Relaxed structures: Mg2PdO4

One point defect at a time was put into Mg2PdO4: O vacancy (next to 3 Mg and 1 Pd); Mg vacancy (4-fold site). The perfect cell has 56 atoms. Its lattice was held, and the atoms relaxed.

A neutral O vacancy (next to 3 Mg and 1 Pd) in Mg2PdO4 (Imma), 56-atom cell, relaxed in r2SCAN:
55
Lattice="5.9298 -6.0397 0 5.9298 6.0397 0 -5.9298 0 8.5196" pbc="T T T"
O 4.589 -4.553 0.006
O 7.27 -4.553 0.006
Pd 5.93 -0.016 0.014
O 4.579 4.504 0.026
O 7.281 4.504 0.026
Pd 5.93 6.021 0.004
Pd 5.93 -3.032 0.136
O 4.57 -1.499 0.088
O 7.289 -1.499 0.088
Mg 2.954 1.533 1.181
Mg 8.906 1.533 1.181
O 0 -0.153 2.014
O 5.93 -0.169 2.048
O 5.93 3.101 2.009
Mg 1.477 -1.536 2.123
Mg 4.346 -1.372 2.097
Mg 7.513 -1.372 2.097
Mg 4.453 4.503 2.123
O 3.049 -2.888 2.246
O 2.9 -0.068 2.249
O 8.96 -0.068 2.249
O 2.88 3.151 2.246
Mg 0 1.384 3.103
Mg 5.93 1.504 3.105
O 1.632 -1.52 4.215
O 4.332 -1.499 4.2
O 1.598 4.541 4.2
O 4.298 4.52 4.215
O 1.658 -4.526 4.273
O 4.34 -4.518 4.289
Pd 2.983 -3.009 4.26
Pd -2.951 0.01 4.256
Pd 2.951 0.01 4.256
O 1.59 1.522 4.289
O 4.272 1.514 4.273
Pd 2.946 3.03 4.26
Mg 0 -1.535 5.447
Mg 5.93 -1.514 5.488
O 0 -3.198 6.27
O 2.983 -3.127 6.259
O -2.974 0.121 6.259
O 2.974 0.121 6.259
O 2.947 2.913 6.259
Mg 1.453 -4.497 6.391
Mg -1.487 1.502 6.402
Mg 1.487 1.502 6.402
Mg 4.477 1.543 6.391
O 0 0.095 6.529
O 5.93 0.096 6.534
O 0 2.888 6.514
Mg -2.94 -1.504 7.315
Mg 2.94 -1.504 7.315
O -1.349 1.499 8.496
O 1.349 1.499 8.496
Pd 0 3.003 8.517

A neutral O vacancy (next to 3 Mg and 1 Pd) in Mg2PdO4 (Imma), 56-atom cell, relaxed in PBEsol:
55
Lattice="5.9189 -6.053 0 5.9189 6.053 0 -5.9189 0 8.5237" pbc="T T T"
O 4.591 -4.56 0.014
O 7.247 -4.56 0.014
Pd 5.919 -0.015 0.016
O 4.58 4.516 0.022
O 7.258 4.516 0.022
Pd 5.919 6.034 0.007
Pd 5.919 -3.039 0.126
O 4.574 -1.509 0.083
O 7.264 -1.509 0.083
Mg 2.951 1.533 1.195
Mg 8.887 1.533 1.195
O 0 -0.151 2.008
O 5.919 -0.167 2.042
O 5.919 3.111 2.003
Mg 1.475 -1.539 2.126
Mg 4.347 -1.385 2.101
Mg 7.491 -1.385 2.101
Mg 4.444 4.514 2.126
O 3.045 -2.896 2.254
O 2.898 -0.074 2.255
O 8.94 -0.074 2.255
O 2.874 3.157 2.254
Mg 0 1.42 3.066
Mg 5.919 1.509 3.096
O 1.639 -1.525 4.222
O 4.316 -1.503 4.208
O 4.28 4.528 4.222
O 1.603 4.55 4.208
O 1.661 -4.533 4.274
O 4.325 -4.526 4.281
Pd 2.98 -3.017 4.261
Pd -2.946 0.01 4.255
Pd 2.946 0.01 4.255
O 1.594 1.527 4.281
O 4.258 1.521 4.274
Pd 2.939 3.036 4.261
Mg 0 -1.533 5.458
Mg 5.919 -1.517 5.504
O 0 -3.199 6.296
O 2.978 -3.137 6.256
O -2.967 0.122 6.255
O 2.967 0.122 6.255
O 2.941 2.916 6.256
Mg 1.455 -4.51 6.395
Mg -1.482 1.505 6.401
Mg 1.482 1.505 6.401
Mg 4.464 1.543 6.395
O 0 0.096 6.541
O 5.919 0.101 6.545
O 0 2.893 6.524
Mg -2.933 -1.508 7.304
Mg 2.933 -1.508 7.304
O -1.336 1.501 8.505
O 1.336 1.501 8.505
Pd 0 3.01 8.522

A neutral O vacancy (next to 3 Mg and 1 Pd) in Mg2PdO4 (Imma), 56-atom cell, relaxed in r2SCAN+D3(BJ):
55
Lattice="5.9018 -6.0291 0 5.9018 6.0291 0 -5.9018 0 8.4849" pbc="T T T"
O 4.565 -4.545 0.009
O 7.239 -4.545 0.009
Pd 5.902 -0.016 0.013
O 4.554 4.496 0.026
O 7.25 4.496 0.026
Pd 5.902 6.01 0.004
Pd 5.902 -3.027 0.142
O 4.546 -1.498 0.088
O 7.257 -1.498 0.088
Mg 2.944 1.528 1.176
Mg 8.86 1.528 1.176
O 0 -0.152 2.009
O 5.902 -0.167 2.043
O 5.902 3.095 2.004
Mg 1.47 -1.534 2.115
Mg 4.33 -1.375 2.09
Mg 7.474 -1.375 2.09
Mg 4.431 4.495 2.115
O 3.036 -2.886 2.233
O 2.888 -0.07 2.236
O 8.916 -0.07 2.236
O 2.866 3.143 2.233
Mg 0 1.402 3.07
Mg 5.902 1.501 3.094
Pd 2.97 -3.005 4.243
O 1.622 -1.518 4.198
O 4.316 -1.497 4.183
Pd -2.937 0.01 4.238
Pd 2.937 0.01 4.238
Pd 2.932 3.024 4.243
O 1.586 4.532 4.183
O 4.28 4.511 4.198
O 1.646 -4.518 4.257
O 4.324 -4.51 4.268
O 1.578 1.519 4.268
O 4.255 1.511 4.257
Mg 0 -1.531 5.423
Mg 5.902 -1.51 5.465
O 2.969 -3.121 6.238
O -2.96 0.12 6.238
O 2.96 0.12 6.238
O 2.932 2.908 6.238
O 0 -3.186 6.255
Mg 1.447 -4.488 6.368
Mg -1.479 1.499 6.373
Mg 1.479 1.499 6.373
Mg 4.455 1.542 6.368
O 0 0.095 6.499
O 5.902 0.098 6.503
O 0 2.884 6.482
Mg -2.924 -1.502 7.286
Mg 2.924 -1.502 7.286
O -1.345 1.496 8.46
O 1.345 1.496 8.46
Pd 0 2.998 8.481

A neutral Mg vacancy (4-fold site) in Mg2PdO4 (Imma), 56-atom cell, spin-polarized, relaxed in r2SCAN:
{"group": "Fmm2", "cell": {"a": 11.86, "b": 12.079, "c": 17.039}, "sites": [["Mg", "4a", 0, 0, 0.3036], ["Mg", "8b", 0.25, 0.25, 0.0531], ["Mg", "8c", 0, 0.246, 0.9441], ["Mg", "8d", 0.125, 0, 0.4987], ["Mg", "8d", 0.1252, 0, 0.9996], ["Mg", "8d", 0.2441, 0, 0.6981], ["Mg", "16e", 0.1288, 0.2499, 0.7518], ["O", "8c", 0, 0.1148, 0.0095], ["O", "8c", 0, 0.1172, 0.5068], ["O", "8c", 0, 0.1387, 0.2434], ["O", "8c", 0, 0.1409, 0.7361], ["O", "8d", 0.1126, 0, 0.6213], ["O", "8d", 0.1136, 0, 0.1256], ["O", "8d", 0.1337, 0, 0.3767], ["O", "8d", 0.1438, 0, 0.8775], ["O", "16e", 0.1136, 0.2499, 0.1263], ["O", "16e", 0.1365, 0.247, 0.8737], ["O", "16e", 0.2492, 0.1344, 0.2577], ["O", "16e", 0.2493, 0.1151, 0.4933], ["Pd", "8c", 0, 0.125, 0.126], ["Pd", "8c", 0, 0.1254, 0.6236], ["Pd", "16e", 0.2489, 0.124, 0.3757]]}

A neutral Mg vacancy (4-fold site) in Mg2PdO4 (Imma), 56-atom cell, spin-polarized, relaxed in PBEsol:
{"group": "Fmm2", "cell": {"a": 11.838, "b": 12.106, "c": 17.047}, "sites": [["Mg", "4a", 0, 0, 0.3022], ["Mg", "8b", 0.25, 0.25, 0.0532], ["Mg", "8c", 0, 0.2459, 0.9445], ["Mg", "8d", 0.1244, 0, 0.4984], ["Mg", "8d", 0.1255, 0, 0.9997], ["Mg", "8d", 0.2409, 0, 0.6998], ["Mg", "16e", 0.1261, 0.2469, 0.7514], ["O", "8c", 0, 0.1147, 0.0101], ["O", "8c", 0, 0.1171, 0.5058], ["O", "8c", 0, 0.1331, 0.7354], ["O", "8c", 0, 0.1381, 0.2431], ["O", "8d", 0.1123, 0, 0.6207], ["O", "8d", 0.1132, 0, 0.1264], ["O", "8d", 0.1341, 0, 0.3764], ["O", "8d", 0.1456, 0, 0.8771], ["O", "16e", 0.1128, 0.2499, 0.1262], ["O", "16e", 0.1373, 0.2463, 0.8739], ["O", "16e", 0.2473, 0.135, 0.2586], ["O", "16e", 0.249, 0.1154, 0.4926], ["Pd", "8c", 0, 0.1248, 0.1264], ["Pd", "8c", 0, 0.1253, 0.6231], ["Pd", "16e", 0.248, 0.1242, 0.3756]]}

A neutral Mg vacancy (4-fold site) in Mg2PdO4 (Imma), 56-atom cell, spin-polarized, relaxed in r2SCAN+D3(BJ):
{"group": "Fmm2", "cell": {"a": 11.804, "b": 12.058, "c": 16.97}, "sites": [["Mg", "4a", 0, 0, 0.3035], ["Mg", "8b", 0.25, 0.25, 0.0533], ["Mg", "8c", 0, 0.2462, 0.944], ["Mg", "8d", 0.125, 0, 0.4986], ["Mg", "8d", 0.1251, 0, 0.9996], ["Mg", "8d", 0.2439, 0, 0.698], ["Mg", "16e", 0.1283, 0.2494, 0.7517], ["O", "8c", 0, 0.1149, 0.0093], ["O", "8c", 0, 0.1172, 0.5065], ["O", "8c", 0, 0.1386, 0.2437], ["O", "8c", 0, 0.1393, 0.7367], ["O", "8d", 0.113, 0, 0.6213], ["O", "8d", 0.1139, 0, 0.1256], ["O", "8d", 0.1336, 0, 0.3767], ["O", "8d", 0.1431, 0, 0.8772], ["O", "16e", 0.1139, 0.25, 0.1265], ["O", "16e", 0.1363, 0.2471, 0.8737], ["O", "16e", 0.2489, 0.1345, 0.2574], ["O", "16e", 0.2494, 0.1151, 0.4934], ["Pd", "8c", 0, 0.125, 0.1261], ["Pd", "8c", 0, 0.1253, 0.6238], ["Pd", "16e", 0.249, 0.124, 0.3755]]}
